Tetragonal BaCu2Se4 from first principles

BaCu2Se4 was derived from BaCu2O4 (I41/a; itself a constructed crystal) by replacing O by Se.

How was it computed?
r2SCAN: meta-GGA DFT (VASP), gave the structure
PBEsol: plane-wave DFT (GPAW), relaxed for itself
MACE-MPA-0: machine-learned potential, relaxed for itself

Computing times, on virtual CPUs of a shared Intel Xeon server
Method | k-points | One run
r2SCAN (VASP) | 6×6×6 | not given
r2SCAN (GPAW) | 6×6×6 | 49 min on 8 CPUs
PBEsol (GPAW) | 6×6×6 | 7.2 min on 8 CPUs
TASK (VASP) | 6×6×6 | not given
HSE12s (VASP) | 2×2×2 | not given
HSE06 (VASP) | 6×6×6 | not given
MACE-MPA-0 | n/a | under 1 s on 1 CPU
One run is the wall time to compute the 14-atom cell from scratch, at fixed geometry with those k-points, plus any analysis of its bands, orbitals and charges, which differs between methods. HSE06 (VASP) takes its exact exchange from every second k-point along each axis. Semilocal runs correct the energies, forces and stresses of HSE12s (VASP) for a coarse k-mesh, and a single run's time leaves them out.

Where are the atoms?
The crystal is tetragonal (I41/a). Its primitive cell in extended XYZ format, in Å:
14
Lattice="-4.0693 4.0693 5.6183 4.0693 -4.0693 5.6183 4.0693 4.0693 -5.6183" pbc="T T T"
Se 5.522 -2.103 3.365
Se -1.453 2.103 5.063
Se 2.103 1.453 6.174
Se 1.966 -1.453 2.253
Se 2.617 2.103 3.365
Se 5.522 1.966 -0.556
Se 1.966 2.617 0.556
Se 6.172 1.453 2.253
Cu 0 2.035 7.023
Cu 2.035 0 4.214
Cu 4.069 2.035 1.405
Cu 2.035 4.069 -1.405
Ba 0 4.069 2.809
Ba 0 0 0

Ba has 8 Se at 3.32 Å; Cu has 4 Se at 2.34 to 2.44 Å.

What does the calculation predict?
Formation energy (eV/atom): r2SCAN gives −0.698, PBEsol gives −0.563, MACE-MPA-0 gives −0.607
Volume per atom (Å³): r2SCAN gives 26.58, PBEsol gives 25.91, MACE-MPA-0 gives 27.23
Bulk modulus (GPa): MACE-MPA-0 gives 39

It has no band gap in r2SCAN. It has none in HSE12s or HSE06 either.

What is known of its stability?
At 0 K, MACE-MPA-0 finds no imaginary vibration at the zone centre.